Relaxed structures: Cu2WS4 on WS2

In the stack, the two sheets are strained by up to about 3% to share a cell.

The stack (Cu12S64W26), relaxed in r2SCAN+rVV10:
102
Lattice="11.7566 0 0 -4.617 14.8653 0 0 0 23.0197" pbc="T T F"
S 6.783 0.25 7.003
S 3.613 0.996 7.005
S 0.443 1.738 7.004
S 9.029 2.482 6.999
S 5.858 3.224 7.001
S 2.69 3.966 7.005
S -0.479 4.713 7.003
S 8.105 5.454 7
S 4.936 6.198 7
S 1.764 6.94 7.005
S -1.401 7.684 7.003
S 7.184 8.429 7
S 4.01 9.17 7
S 0.841 9.914 7.005
S -2.327 10.657 7.003
S 6.263 11.4 7
S 3.087 12.144 7.001
S -0.082 12.887 7.004
S -3.251 13.631 7.004
S 5.336 14.373 6.998
W 8.579 0.732 8.557
W 5.412 1.478 8.566
W 2.24 2.22 8.568
W 10.827 2.963 8.563
W 7.657 3.707 8.561
W 4.488 4.45 8.562
W 1.318 5.193 8.569
W 9.901 5.935 8.562
W 6.736 6.681 8.562
W 3.562 7.423 8.561
W 0.394 8.166 8.568
W 8.98 8.909 8.564
W 5.811 9.653 8.559
W 2.64 10.395 8.564
W -0.53 11.14 8.568
W 8.058 11.883 8.565
W 4.886 12.625 8.557
W 1.717 13.368 8.565
W -1.453 14.112 8.567
W 7.135 14.856 8.564
S 6.786 0.252 10.129
S 3.617 0.996 10.127
S 0.441 1.739 10.13
S 9.03 2.477 10.115
S 5.862 3.231 10.124
S 2.693 3.968 10.131
S -0.484 4.713 10.125
S 8.107 5.452 10.125
S 4.941 6.201 10.115
S 1.767 6.943 10.133
S -1.407 7.682 10.124
S 7.182 8.432 10.126
S 4.019 9.17 10.116
S 0.843 9.915 10.132
S -2.328 10.657 10.128
S 6.258 11.405 10.117
S 3.093 12.143 10.125
S -0.077 12.889 10.128
S -3.251 13.63 10.132
S 5.334 14.374 10.11
S 2.023 0.761 13.438
S 5.666 2.053 13.443
S 9.093 3.243 13.449
S 0.98 4.536 13.438
S 4.4 5.71 13.446
S 8.051 7.015 13.436
S -0.284 8.194 13.442
S 6.786 10.665 13.446
S -1.33 11.97 13.44
S 2.088 13.148 13.437
S 3.351 9.495 13.451
S 5.74 14.446 13.452
Cu 6.189 0.172 14.706
Cu 9.726 1.414 14.702
Cu 1.495 2.649 14.702
W 7.379 2.648 14.748
Cu 5.036 3.887 14.702
Cu 8.575 5.127 14.705
Cu 0.343 6.363 14.699
W -1.997 7.604 14.747
Cu 3.88 7.604 14.706
Cu 7.418 8.845 14.701
Cu -0.814 10.083 14.704
W 5.07 10.08 14.75
Cu 2.727 11.323 14.703
W 0.38 12.558 14.747
Cu 6.267 12.557 14.705
Cu -1.966 13.797 14.699
W 0.314 0.172 14.751
W 2.688 5.124 14.751
S 7.931 0.9 16.027
S -0.238 1.92 16.029
S 3.236 3.377 16.027
S 6.832 4.395 16.027
S -1.449 5.855 16.028
S 2.139 6.872 16.028
S 5.621 8.331 16.027
S -2.547 9.352 16.028
S 0.928 10.811 16.026
S 4.526 11.829 16.028
S -3.756 13.287 16.028
S -0.17 14.304 16.027
